Relaxed structures from a DFT study of Al(iPr-amd)I adsorbed on Al/Co-terminated CoAl(110)

They can include metastable forms and reference structures, such as a clean host or a free molecule. Learned potentials proposed many of the starting structures, and made any amorphous part.

A slab (Al57C8Co56H17IN2), relaxed in rev-vdW-DF2 with the first 56 atoms held:
141
Lattice="13.9062 0 0 -4.6354 11.472 0 0 0 25" pbc="T T F"
Al 0 0 6
Al 6.953 0 6
Co 4.635 0.819 6
Co 11.589 0.819 6
Al 2.318 1.639 6
Al 9.271 1.639 6
Co 0 2.458 6
Co 6.953 2.458 6
Al 4.635 3.278 6
Al 11.589 3.278 6
Co 2.318 4.097 6
Co 9.271 4.097 6
Al 0 4.917 6
Al 6.953 4.917 6
Co -2.318 5.736 6
Co 4.635 5.736 6
Al 2.318 6.555 6
Al 9.271 6.555 6
Co 0 7.375 6
Co 6.953 7.375 6
Al -2.318 8.194 6
Al 4.635 8.194 6
Co 2.318 9.014 6
Co 9.271 9.014 6
Al 0 9.833 6
Al 6.953 9.833 6
Co -2.318 10.653 6
Co 4.635 10.653 6
Al 3.477 0 8.007
Al 10.43 0 8.007
Co 1.159 0.819 8.007
Co 8.112 0.819 8.007
Al 5.794 1.639 8.007
Al 12.747 1.639 8.007
Co 3.477 2.458 8.007
Co 10.43 2.458 8.007
Al 1.159 3.278 8.007
Al 8.112 3.278 8.007
Co -1.159 4.097 8.007
Co 5.794 4.097 8.007
Al 3.477 4.917 8.007
Al 10.43 4.917 8.007
Co 1.159 5.736 8.007
Co 8.112 5.736 8.007
Al -1.159 6.555 8.007
Al 5.794 6.555 8.007
Co 3.477 7.375 8.007
Co 10.43 7.375 8.007
Al 1.159 8.194 8.007
Al 8.112 8.194 8.007
Co -1.159 9.014 8.007
Co 5.794 9.014 8.007
Al -3.477 9.833 8.007
Al 3.477 9.833 8.007
Co 1.159 10.653 8.007
Co 8.112 10.653 8.007
Al 6.947 0.007 10.02
Al 13.904 0 10.02
Co 4.633 0.811 9.998
Co 11.587 0.819 9.997
Al 2.312 1.638 10.012
Al 9.269 1.637 10.035
Co -0.001 2.458 9.993
Co 6.961 2.452 9.995
Al 4.628 3.285 10.007
Al 11.59 3.277 10.017
Co 2.312 4.1 9.995
Co 9.279 4.092 9.994
Al 0 4.919 10.021
Al 6.962 4.913 10.007
Co -2.316 5.737 9.993
Co 4.636 5.739 9.992
Al 2.314 6.551 10.015
Al 9.274 6.556 10.013
Co -0.002 7.379 9.996
Co 6.955 7.379 9.995
Al -2.319 8.195 10.018
Al 4.643 8.184 9.999
Co 2.312 9.015 9.989
Co 9.269 9.016 9.997
Al 0.001 9.837 10.037
Al 6.958 9.834 10.023
Co -2.318 10.651 9.997
Co 4.638 10.656 9.99
Co 1.158 0.824 11.943
Co 3.452 2.47 11.931
Co 10.441 2.459 11.949
Co -1.16 4.098 11.943
Co 5.801 4.105 11.925
Co 8.129 5.728 11.934
Co 3.502 7.384 11.947
Co 10.423 7.377 11.942
Co -1.168 9.009 11.949
Co 8.062 0.823 12.002
Co 1.165 5.747 11.952
Co 5.763 8.984 11.972
Al 3.492 9.812 11.979
Co 1.174 10.702 12.006
Co 8.107 10.653 11.953
Al 3.468 0.009 12.128
Al 12.753 1.641 12.127
Al 5.739 1.709 12.066
Al 1.151 3.287 12.135
Al 8.113 3.285 12.128
Al 3.486 4.921 12.128
Al 10.436 4.92 12.134
Al 5.828 6.519 12.079
Al -1.162 6.552 12.13
Al 1.167 8.203 12.102
Al 8.099 8.19 12.131
Al -3.484 9.835 12.13
Al 5.782 11.456 12.11
Al 4.655 8.267 13.976
I 2.446 11.312 14.229
H 1.999 6.561 14.531
H 7.25 10.427 14.759
H 8.037 8.006 15.216
N 3.574 7.497 15.397
H 3.386 4.808 15.591
C 2.351 6.722 15.571
N 5.421 8.64 15.717
H 1.079 8.471 15.796
C 6.988 10.515 15.826
H 6.154 11.227 15.914
H 1.674 4.725 16.066
C 2.592 5.325 16.152
H 0.3 6.933 16.24
C 1.243 7.499 16.286
C 4.44 7.939 16.314
C 7.767 8.152 16.274
C 6.609 9.149 16.394
H 7.86 10.927 16.356
H 7.495 7.169 16.688
H 8.658 8.52 16.805
H 2.881 5.347 17.213
H 1.473 7.685 17.346
H 6.372 9.278 17.466
C 4.37 7.719 17.795
H 5.229 7.116 18.127
H 3.45 7.209 18.086
H 4.424 8.684 18.32

A slab (Al57C8Co56H17IN2), relaxed in rev-vdW-DF2 with the first 56 atoms held:
141
Lattice="13.9062 0 0 -4.6354 11.472 0 0 0 25" pbc="T T F"
Al 0 0 6
Al 6.953 0 6
Co 4.635 0.819 6
Co 11.589 0.819 6
Al 2.318 1.639 6
Al 9.271 1.639 6
Co 0 2.458 6
Co 6.953 2.458 6
Al 4.635 3.278 6
Al 11.589 3.278 6
Co 2.318 4.097 6
Co 9.271 4.097 6
Al 0 4.917 6
Al 6.953 4.917 6
Co -2.318 5.736 6
Co 4.635 5.736 6
Al 2.318 6.555 6
Al 9.271 6.555 6
Co 0 7.375 6
Co 6.953 7.375 6
Al -2.318 8.194 6
Al 4.635 8.194 6
Co 2.318 9.014 6
Co 9.271 9.014 6
Al 0 9.833 6
Al 6.953 9.833 6
Co -2.318 10.653 6
Co 4.635 10.653 6
Al 3.477 0 8.007
Al 10.43 0 8.007
Co 1.159 0.819 8.007
Co 8.112 0.819 8.007
Al 5.794 1.639 8.007
Al 12.747 1.639 8.007
Co 3.477 2.458 8.007
Co 10.43 2.458 8.007
Al 1.159 3.278 8.007
Al 8.112 3.278 8.007
Co -1.159 4.097 8.007
Co 5.794 4.097 8.007
Al 3.477 4.917 8.007
Al 10.43 4.917 8.007
Co 1.159 5.736 8.007
Co 8.112 5.736 8.007
Al -1.159 6.555 8.007
Al 5.794 6.555 8.007
Co 3.477 7.375 8.007
Co 10.43 7.375 8.007
Al 1.159 8.194 8.007
Al 8.112 8.194 8.007
Co -1.159 9.014 8.007
Co 5.794 9.014 8.007
Al -3.477 9.833 8.007
Al 3.477 9.833 8.007
Co 1.159 10.653 8.007
Co 8.112 10.653 8.007
Al 6.956 0.004 10.015
Al 13.903 0 10.013
Co 4.635 0.817 9.992
Co 11.587 0.818 9.993
Al 2.309 1.642 10.007
Al 9.271 1.636 10.021
Co -0.008 2.463 9.994
Co 6.959 2.455 9.995
Al 4.643 3.271 10.007
Al 11.587 3.278 10.017
Co 2.31 4.103 9.995
Co 9.272 4.097 9.993
Al 0.002 4.918 10.035
Al 6.959 4.917 10.012
Co -2.316 5.736 9.997
Co 4.638 5.744 9.998
Al 2.323 6.549 10.02
Al 9.273 6.556 10.02
Co -0.003 7.372 9.99
Co 6.954 7.377 9.997
Al -2.323 8.194 10.023
Al 4.635 8.191 10.037
Co 2.324 9.013 9.989
Co 9.272 9.012 9.997
Al -0.007 9.844 9.998
Al 6.954 9.832 10.018
Co -2.32 10.648 9.995
Co 4.638 10.649 9.996
Co 1.142 0.827 11.934
Co 3.47 2.45 11.925
Co 10.431 2.457 11.943
Co -1.17 4.096 11.948
Co 5.819 4.086 11.931
Co 8.113 5.732 11.943
Co 5.803 9.018 11.949
Co 1.134 10.643 11.948
Co 8.119 10.651 11.942
Co 8.105 0.809 11.952
Co 1.209 5.732 12.002
Co 3.462 7.325 12.006
Co 10.435 7.374 11.952
Al 1.144 8.216 11.979
Co -1.128 9.043 11.971
Al 3.442 0.036 12.079
Al 10.433 0.003 12.13
Al 5.785 1.634 12.127
Al 12.742 1.636 12.134
Al 1.158 3.271 12.128
Al 8.12 3.269 12.135
Al 3.532 4.846 12.066
Al 10.424 4.914 12.127
Al 5.803 6.547 12.128
Al -1.146 6.572 12.108
Al 8.119 8.193 12.13
Al -3.463 9.838 12.132
Al 3.469 9.825 12.102
Al -0.03 9.749 13.976
I 2.189 6.719 14.229
H 7.228 0.029 14.53
H -2.565 7.512 14.755
H -3.412 9.898 15.242
N 1.038 10.533 15.397
H 5.82 1.751 15.608
C 2.249 11.327 15.57
N -0.775 9.339 15.718
C -2.286 7.417 15.817
H 3.553 9.599 15.771
H -1.428 6.731 15.885
H 7.531 1.858 16.083
C 6.622 1.242 16.164
H 4.308 11.146 16.224
C -3.131 9.751 16.297
C 0.193 10.055 16.315
C 3.375 10.563 16.272
H 10.769 6.971 16.352
C -1.942 8.788 16.398
H -2.886 10.736 16.72
H 9.9 9.35 16.829
H 6.335 1.206 17.226
H 3.155 10.363 17.332
H -1.693 8.654 17.467
C 0.274 10.252 17.799
H 1.17 10.806 18.087
H -0.611 10.799 18.156
H 0.283 9.275 18.306

A slab (Al57C8Co56H17IN2), relaxed in rev-vdW-DF2 with the first 56 atoms held:
141
Lattice="13.9062 0 0 -4.6354 11.472 0 0 0 25" pbc="T T F"
Al 0 0 6
Al 6.953 0 6
Co 4.635 0.819 6
Co 11.589 0.819 6
Al 2.318 1.639 6
Al 9.271 1.639 6
Co 0 2.458 6
Co 6.953 2.458 6
Al 4.635 3.278 6
Al 11.589 3.278 6
Co 2.318 4.097 6
Co 9.271 4.097 6
Al 0 4.917 6
Al 6.953 4.917 6
Co -2.318 5.736 6
Co 4.635 5.736 6
Al 2.318 6.555 6
Al 9.271 6.555 6
Co 0 7.375 6
Co 6.953 7.375 6
Al -2.318 8.194 6
Al 4.635 8.194 6
Co 2.318 9.014 6
Co 9.271 9.014 6
Al 0 9.833 6
Al 6.953 9.833 6
Co -2.318 10.653 6
Co 4.635 10.653 6
Al 3.477 0 8.007
Al 10.43 0 8.007
Co 1.159 0.819 8.007
Co 8.112 0.819 8.007
Al 5.794 1.639 8.007
Al 12.747 1.639 8.007
Co 3.477 2.458 8.007
Co 10.43 2.458 8.007
Al 1.159 3.278 8.007
Al 8.112 3.278 8.007
Co -1.159 4.097 8.007
Co 5.794 4.097 8.007
Al 3.477 4.917 8.007
Al 10.43 4.917 8.007
Co 1.159 5.736 8.007
Co 8.112 5.736 8.007
Al -1.159 6.555 8.007
Al 5.794 6.555 8.007
Co 3.477 7.375 8.007
Co 10.43 7.375 8.007
Al 1.159 8.194 8.007
Al 8.112 8.194 8.007
Co -1.159 9.014 8.007
Co 5.794 9.014 8.007
Al -3.477 9.833 8.007
Al 3.477 9.833 8.007
Co 1.159 10.653 8.007
Co 8.112 10.653 8.007
Co 4.636 0.809 10.001
Co 11.585 0.817 9.997
Al 2.306 1.648 10.008
Al 9.276 1.641 10.009
Co -0.01 2.459 9.994
Co 6.96 2.45 9.987
Al 4.635 3.288 10.004
Al 11.584 3.277 10.021
Co 2.315 4.096 9.991
Co 9.271 4.093 9.998
Al -0.003 4.914 10.01
Al 6.956 4.915 10.014
Co -2.318 5.739 9.996
Co 4.64 5.739 9.99
Al 2.323 6.544 10.008
Al 9.273 6.552 10.018
Co -0.004 7.385 9.999
Co 6.963 7.37 9.991
Al -2.311 8.199 10.035
Al 4.646 8.19 10.005
Co 2.31 9.019 10.002
Co 9.276 9.01 9.995
Al 0.008 9.84 10.044
Al 6.955 9.831 10.012
Co -2.312 10.648 10.001
Co 4.632 10.658 9.987
Al 2.305 11.461 10.038
Al 9.265 11.47 10.011
Co 1.133 0.824 11.93
Co 10.414 2.446 11.945
Co 3.473 2.485 11.925
Co -1.156 4.098 11.942
Co 5.793 4.112 11.933
Co 1.155 5.713 11.931
Co 8.114 5.721 11.945
Co 3.5 7.362 11.928
Co 10.426 7.368 11.945
Co 5.813 9.004 11.929
Co 8.101 10.652 11.941
Co 8.11 0.813 11.96
Al 5.775 1.68 12.041
Co -1.113 9.042 12.009
Al 3.422 0.081 12.07
Al 12.733 1.638 12.131
Al 1.157 3.27 12.136
Al 8.096 3.259 12.15
Al 3.476 4.923 12.136
Al 10.428 4.906 12.127
Al -1.151 6.551 12.114
Al 5.806 6.554 12.136
Al 1.214 8.12 12.068
Al 8.115 8.187 12.13
Al -3.483 9.841 12.111
Al 3.515 9.8 12.05
Co 1.166 10.651 12.126
Al 5.775 11.461 12.142
Al 7.293 0.238 14.007
I -0.123 9.814 14.277
H 5.634 2.875 14.673
H 5.402 9.629 14.767
H 3.22 8.265 14.978
N 6.571 1.255 15.47
C 5.832 2.495 15.696
N 3.153 10.91 15.7
H 3.887 1.526 15.757
C 5.354 9.836 15.849
H 7.625 3.711 15.875
H 5.832 10.81 16.031
C 3.238 8.476 16.061
C 7.141 0.421 16.35
C 4.458 2.269 16.334
H 3.887 3.209 16.334
C 3.902 9.828 16.334
C 6.663 3.575 16.393
H 6.126 4.535 16.362
H 2.201 8.455 16.43
H 5.937 9.056 16.362
H 3.8 7.665 16.55
H 4.53 1.917 17.375
H 6.868 3.338 17.448
H 3.904 9.999 17.425
C 7.086 0.527 17.845
H 6.438 1.346 18.166
H 8.095 0.696 18.251
H 2.074 11.06 18.275

A slab (Al57C8Co56H17IN2), relaxed in rev-vdW-DF2 with the first 56 atoms held:
141
Lattice="13.9062 0 0 -4.6354 11.472 0 0 0 25" pbc="T T F"
Al 0 0 6
Al 6.953 0 6
Co 4.635 0.819 6
Co 11.589 0.819 6
Al 2.318 1.639 6
Al 9.271 1.639 6
Co 0 2.458 6
Co 6.953 2.458 6
Al 4.635 3.278 6
Al 11.589 3.278 6
Co 2.318 4.097 6
Co 9.271 4.097 6
Al 0 4.917 6
Al 6.953 4.917 6
Co -2.318 5.736 6
Co 4.635 5.736 6
Al 2.318 6.555 6
Al 9.271 6.555 6
Co 0 7.375 6
Co 6.953 7.375 6
Al -2.318 8.194 6
Al 4.635 8.194 6
Co 2.318 9.014 6
Co 9.271 9.014 6
Al 0 9.833 6
Al 6.953 9.833 6
Co -2.318 10.653 6
Co 4.635 10.653 6
Al 3.477 0 8.007
Al 10.43 0 8.007
Co 1.159 0.819 8.007
Co 8.112 0.819 8.007
Al 5.794 1.639 8.007
Al 12.747 1.639 8.007
Co 3.477 2.458 8.007
Co 10.43 2.458 8.007
Al 1.159 3.278 8.007
Al 8.112 3.278 8.007
Co -1.159 4.097 8.007
Co 5.794 4.097 8.007
Al 3.477 4.917 8.007
Al 10.43 4.917 8.007
Co 1.159 5.736 8.007
Co 8.112 5.736 8.007
Al -1.159 6.555 8.007
Al 5.794 6.555 8.007
Co 3.477 7.375 8.007
Co 10.43 7.375 8.007
Al 1.159 8.194 8.007
Al 8.112 8.194 8.007
Co -1.159 9.014 8.007
Co 5.794 9.014 8.007
Al -3.477 9.833 8.007
Al 3.477 9.833 8.007
Co 1.159 10.653 8.007
Co 8.112 10.653 8.007
Al 13.895 0.003 10.004
Co 4.638 0.81 10
Co 11.579 0.822 9.991
Al 9.268 1.641 10.017
Al 2.312 1.651 10.007
Co -0.004 2.454 9.989
Co 6.954 2.455 9.996
Al 4.638 3.28 10.01
Al 11.585 3.278 10.012
Co 2.32 4.099 9.991
Co 9.271 4.099 9.996
Al 0.001 4.906 10.005
Al 6.957 4.917 10.021
Co 4.645 5.735 9.995
Co 11.584 5.742 9.986
Al 2.329 6.547 10.009
Al 9.267 6.551 10.008
Co -0.003 7.383 10.003
Co 6.958 7.377 9.998
Al -2.303 8.203 10.038
Al 4.642 8.197 10.013
Co 2.312 9.02 10.001
Co 9.275 9.005 9.986
Al -0.008 9.826 10.044
Al 6.952 9.834 10.014
Co -2.308 10.648 9.999
Co 4.631 10.655 9.997
Al 2.311 11.467 10.036
Co 1.136 0.832 11.924
Co 8.116 0.826 11.945
Co 3.482 2.481 11.93
Co 10.428 2.47 11.942
Co -1.159 4.078 11.93
Co 5.792 4.095 11.942
Co 1.161 5.709 11.928
Co 8.129 5.746 11.945
Co 3.503 7.369 11.932
Co 5.807 9.014 11.945
Co 8.096 10.661 11.931
Co 10.436 7.375 11.959
Al -3.51 9.866 12.034
Co 1.118 10.614 12.011
Al 10.429 0.005 12.133
Al 3.419 0.076 12.07
Al 5.787 1.641 12.111
Al 12.735 1.637 12.133
Al 1.159 3.27 12.134
Al 8.115 3.287 12.126
Al 3.479 4.923 12.136
Al 10.445 4.931 12.144
Al -1.143 6.508 12.055
Al 5.81 6.556 12.131
Al 1.212 8.116 12.069
Al 8.135 8.204 12.146
Co -1.162 9.006 12.127
Al 3.485 9.825 12.116
Al -2.666 7.975 14.006
I 0.053 9.939 14.281
H 9.252 10.394 14.616
H 12.023 4.641 14.897
H 0.241 6.111 14.908
N -3.443 8.986 15.446
C 9.522 10.086 15.647
H 1.794 0.141 15.739
N -2.106 7.261 15.714
H 7.788 8.782 15.789
C 11.912 4.822 15.979
C 0.105 6.227 15.996
H 10.84 4.787 16.223
H 0.189 0.685 16.282
H 0.556 7.184 16.297
C -2.867 8.174 16.343
C 8.212 9.652 16.312
H 7.479 10.47 16.251
C -3.74 11.313 16.298
C -1.38 6.173 16.362
H -1.486 4.002 16.508
H 0.653 5.409 16.488
H -3.452 11.132 17.345
H 8.339 9.392 17.373
H -1.471 6.294 17.455
C -3.023 8.238 17.832
H -3.574 9.129 18.14
H 10.345 7.348 18.195
H -2.036 8.247 18.317

A slab (Al57C8Co56H17IN2), relaxed in rev-vdW-DF2 with the first 56 atoms held:
141
Lattice="13.9062 0 0 -4.6354 11.472 0 0 0 25" pbc="T T F"
Al 0 0 6
Al 6.953 0 6
Co 4.635 0.819 6
Co 11.589 0.819 6
Al 2.318 1.639 6
Al 9.271 1.639 6
Co 0 2.458 6
Co 6.953 2.458 6
Al 4.635 3.278 6
Al 11.589 3.278 6
Co 2.318 4.097 6
Co 9.271 4.097 6
Al 0 4.917 6
Al 6.953 4.917 6
Co -2.318 5.736 6
Co 4.635 5.736 6
Al 2.318 6.555 6
Al 9.271 6.555 6
Co 0 7.375 6
Co 6.953 7.375 6
Al -2.318 8.194 6
Al 4.635 8.194 6
Co 2.318 9.014 6
Co 9.271 9.014 6
Al 0 9.833 6
Al 6.953 9.833 6
Co -2.318 10.653 6
Co 4.635 10.653 6
Al 3.477 0 8.007
Al 10.43 0 8.007
Co 1.159 0.819 8.007
Co 8.112 0.819 8.007
Al 5.794 1.639 8.007
Al 12.747 1.639 8.007
Co 3.477 2.458 8.007
Co 10.43 2.458 8.007
Al 1.159 3.278 8.007
Al 8.112 3.278 8.007
Co -1.159 4.097 8.007
Co 5.794 4.097 8.007
Al 3.477 4.917 8.007
Al 10.43 4.917 8.007
Co 1.159 5.736 8.007
Co 8.112 5.736 8.007
Al -1.159 6.555 8.007
Al 5.794 6.555 8.007
Co 3.477 7.375 8.007
Co 10.43 7.375 8.007
Al 1.159 8.194 8.007
Al 8.112 8.194 8.007
Co -1.159 9.014 8.007
Co 5.794 9.014 8.007
Al -3.477 9.833 8.007
Al 3.477 9.833 8.007
Co 1.159 10.653 8.007
Co 8.112 10.653 8.007
Al 6.942 0.003 10.005
Co 4.626 0.824 9.991
Co 11.593 0.809 10
Al 2.315 1.642 10.018
Al 9.265 1.649 10.008
Co 0.001 2.455 9.996
Co 6.949 2.455 9.99
Al 4.632 3.279 10.014
Al 11.592 3.279 10.01
Co 2.318 4.101 9.997
Co 9.274 4.097 9.991
Al 0.004 4.917 10.021
Al 6.954 4.905 10.004
Co -2.308 5.735 9.994
Co 4.629 5.744 9.985
Al 9.283 6.546 10.007
Al 2.313 6.553 10.008
Co 0.004 7.377 9.998
Co 6.953 7.385 9.999
Al -2.312 8.196 10.012
Al 4.648 8.205 10.038
Co 2.321 9.008 9.987
Co 9.264 9.018 10.002
Al -0.002 9.835 10.012
Al 6.944 9.826 10.045
Co 4.643 10.646 10.003
Co -2.323 10.656 9.996
Al 9.264 11.466 10.037
Co 1.163 0.826 11.945
Co 8.088 0.83 11.928
Co 3.475 2.472 11.945
Co 10.435 2.48 11.931
Co -1.161 4.095 11.942
Co 5.796 4.081 11.933
Co 1.174 5.748 11.945
Co 8.117 5.708 11.924
Co 10.456 7.369 11.93
Co -1.148 9.015 11.942
Co 1.14 10.662 11.929
Al 5.816 6.513 12.034
Co 3.479 7.381 11.958
Co 8.065 10.62 12.013
Al 3.475 0.007 12.131
Al 10.374 0.073 12.069
Al 5.782 1.639 12.136
Al 12.74 1.642 12.115
Al 1.161 3.288 12.127
Al 8.113 3.269 12.135
Al 3.492 4.935 12.145
Al 10.433 4.923 12.136
Al -1.145 6.556 12.131
Al 8.167 8.113 12.071
Al 1.179 8.205 12.144
Co 5.787 9.011 12.129
Al -3.47 9.825 12.113
Al 3.436 9.863 12.055
Al 4.314 7.936 14.007
I 7.062 9.854 14.284
H 5.88 5.221 14.608
H 1.387 9.718 14.939
H 3.452 11.276 14.889
N 4.973 6.84 15.444
C 5.667 5.569 15.64
H 3.833 4.402 15.73
N 3.825 8.696 15.72
H 7.636 6.475 15.784
C 1.548 9.569 16.02
C 3.541 11.121 15.978
H 5.297 3.511 16.204
C 4.788 4.484 16.272
H 7.572 4.773 16.301
C 7.029 5.73 16.32
C 4.397 7.649 16.342
H 1.184 8.564 16.283
H 4.597 11.253 16.256
C 3.031 9.733 16.37
H 7.581 0.431 16.474
H 0.938 10.313 16.554
H 4.569 4.677 17.333
H 6.939 6.048 17.37
H 3.141 9.623 17.463
C 4.364 7.452 17.828
H 5.002 6.622 18.137
H 3.334 7.247 18.159
H 4.699 8.366 18.34

A slab (Al57C8Co56H17IN2), relaxed in rev-vdW-DF2 with the first 56 atoms held:
141
Lattice="13.9062 0 0 -4.6354 11.472 0 0 0 25" pbc="T T F"
Al 0 0 6
Al 6.953 0 6
Co 4.635 0.819 6
Co 11.589 0.819 6
Al 2.318 1.639 6
Al 9.271 1.639 6
Co 0 2.458 6
Co 6.953 2.458 6
Al 4.635 3.278 6
Al 11.589 3.278 6
Co 2.318 4.097 6
Co 9.271 4.097 6
Al 0 4.917 6
Al 6.953 4.917 6
Co -2.318 5.736 6
Co 4.635 5.736 6
Al 2.318 6.555 6
Al 9.271 6.555 6
Co 0 7.375 6
Co 6.953 7.375 6
Al -2.318 8.194 6
Al 4.635 8.194 6
Co 2.318 9.014 6
Co 9.271 9.014 6
Al 0 9.833 6
Al 6.953 9.833 6
Co -2.318 10.653 6
Co 4.635 10.653 6
Al 3.477 0 8.007
Al 10.43 0 8.007
Co 1.159 0.819 8.007
Co 8.112 0.819 8.007
Al 5.794 1.639 8.007
Al 12.747 1.639 8.007
Co 3.477 2.458 8.007
Co 10.43 2.458 8.007
Al 1.159 3.278 8.007
Al 8.112 3.278 8.007
Co -1.159 4.097 8.007
Co 5.794 4.097 8.007
Al 3.477 4.917 8.007
Al 10.43 4.917 8.007
Co 1.159 5.736 8.007
Co 8.112 5.736 8.007
Al -1.159 6.555 8.007
Al 5.794 6.555 8.007
Co 3.477 7.375 8.007
Co 10.43 7.375 8.007
Al 1.159 8.194 8.007
Al 8.112 8.194 8.007
Co -1.159 9.014 8.007
Co 5.794 9.014 8.007
Al -3.477 9.833 8.007
Al 3.477 9.833 8.007
Co 1.159 10.653 8.007
Co 8.112 10.653 8.007
Co 4.644 0.817 9.99
Co 11.584 0.829 9.998
Al 2.328 1.635 10.005
Al 9.277 1.643 10.034
Co -0.009 2.464 10.001
Co 6.957 2.456 9.995
Al 4.637 3.278 10.012
Al 11.598 3.285 10.045
Co 2.313 4.105 9.99
Co 9.277 4.091 10
Al -0.012 4.908 10.045
Al 6.948 4.915 10.011
Co 4.63 5.735 9.997
Co 11.591 5.726 10.002
Al 2.32 6.557 10.015
Al 9.26 6.564 10.008
Co 0.006 7.366 9.99
Co 6.944 7.376 9.994
Al -2.319 8.204 10.005
Al 4.631 8.194 10.021
Co 2.318 9.01 9.996
Co 9.269 9.012 9.991
Al 0.003 9.832 10.012
Al 6.95 9.831 10.009
Co -2.314 10.656 9.989
Co 4.635 10.656 9.995
Al -4.631 11.46 10.007
Al 2.321 11.47 10.016
Co 1.178 0.808 11.927
Co 8.108 0.813 11.944
Co 3.492 2.453 11.93
Co 5.784 4.099 11.94
Co 8.086 5.74 11.93
Co 3.465 7.367 11.948
Co 10.427 7.397 11.927
Co -1.158 9.028 11.931
Co 5.797 9.015 11.941
Co 1.162 10.641 11.941
Co 8.107 10.629 11.93
Co 10.469 2.489 12.007
Al 1.189 3.249 12.044
Co 1.151 5.73 11.984
Al 3.489 0.001 12.124
Al 5.797 1.634 12.127
Al 12.799 1.563 12.065
Al 8.103 3.286 12.113
Co -1.157 4.098 12.133
Al 3.458 4.913 12.136
Al 10.374 4.992 12.066
Al -1.175 6.593 12.05
Al 5.783 6.556 12.132
Al 1.15 8.178 12.138
Al 8.11 8.187 12.135
Al -3.479 9.839 12.129
Al 3.476 9.825 12.127
Al 5.801 11.467 12.112
Al 0.373 5.165 14.054
I 11.485 3.202 14.275
H 3.07 2.882 14.494
H -0.838 8.471 14.542
H 0.877 1.542 14.799
H 11.062 6.862 14.84
C 3.091 3.055 15.585
N 0.903 4.171 15.646
C -0.662 8.419 15.631
N -0.362 5.981 15.663
H 3.591 4.018 15.767
H 0.415 8.556 15.808
C 0.974 1.709 15.885
C -2.649 6.887 15.926
H 3.697 2.252 16.031
H -1.206 9.258 16.09
C 1.676 3.041 16.164
C -1.156 7.088 16.199
H 1.557 0.872 16.3
H -0.035 1.686 16.324
C 0.19 5.013 16.408
H 10.894 5.942 16.358
H 10.672 7.716 16.351
H 1.769 3.164 17.258
H -1.002 7.122 17.292
C 0.019 4.879 17.893
H 0.062 3.826 18.197
H -0.943 5.294 18.214
H 0.818 5.419 18.424
